Tetragonal FrCdICl2 from first principles

This crystal was built from FrCdCl3 (Pm-3m; itself a constructed crystal) by replacing 33.3% of the Cl by I in an ordered pattern.

How was it computed?
HSE06: hybrid DFT (our DFT code), gave the structure
r2SCAN: meta-GGA DFT (our DFT code), relaxed for itself
LDA+SOC: plane-wave DFT (our DFT code), relaxed for itself

Computing times, on virtual CPUs of a shared AMD EPYC server
Method | k-points | One run
HSE06 (our DFT code) | 7×7×7 | 33 s on 8 CPUs
HSE06 (VASP) | 3×3×3 | not given
r2SCAN (our DFT code) | 7×7×7 | 47 s on 1 CPU
LDA+SOC (our DFT code) | 7×7×7 | 55 s on 1 CPU
LAK (VASP) | 7×7×7 | not given
PBE0 (our DFT code) | 4×4×4 | 43 s on 2 CPUs
One run is the wall time to compute the 5-atom cell from scratch, at fixed geometry with those k-points, plus any analysis of its bands, orbitals and charges, which differs between methods. Semilocal runs correct the energies, forces and stresses of HSE06 (VASP) for a coarse k-mesh, and a single run's time leaves them out.

The formation energy's elemental references include the I2 molecule.

Where are the atoms?
The crystal is tetragonal (P4/mmm). Its primitive cell in JSON:
{"lattice_angstrom": [[4.1681, 0.0, 4.1681], [3.8228, 0.0, -3.8228], [0.0, 5.4062, 0.0]], "species": ["I", "Cl", "Cl", "Cd", "Fr"], "fractional": [[0.0, 0.5, 0.5], [0.5, 0.0, 0.5], [0.5, 0.5, 0.0], [0.5, 0.5, 0.5], [0.0, 0.0, 0.0]]}

What does the calculation predict?
Property | HSE06 | r2SCAN | LDA+SOC
Band gap (eV) | 1.84 | 1.37 | 0.33
Formation energy (eV/atom) | −1.406 | −1.557 | −1.461
Volume per atom (Å³) | 34.46 | 34.10 | 31.19
Bulk modulus (GPa) | n/a | n/a | 36
Harmonic-mean electron mass (m_e) | n/a | 0.213 | 0.159

In HSE06 the gap is indirect; the conduction edge is mainly Cd s. PBE0 typically makes a semiconductor's gap 0.5 eV too wide. The hybrid PBE0 in our DFT code disagrees on the band gap, giving 2.49 eV.

What is known of its stability?
At 0 K, PBEsol in the program VASP finds a vibration that is very soft or unstable, though optPBE-vdW in the program VASP finds no imaginary vibration at the zone centre.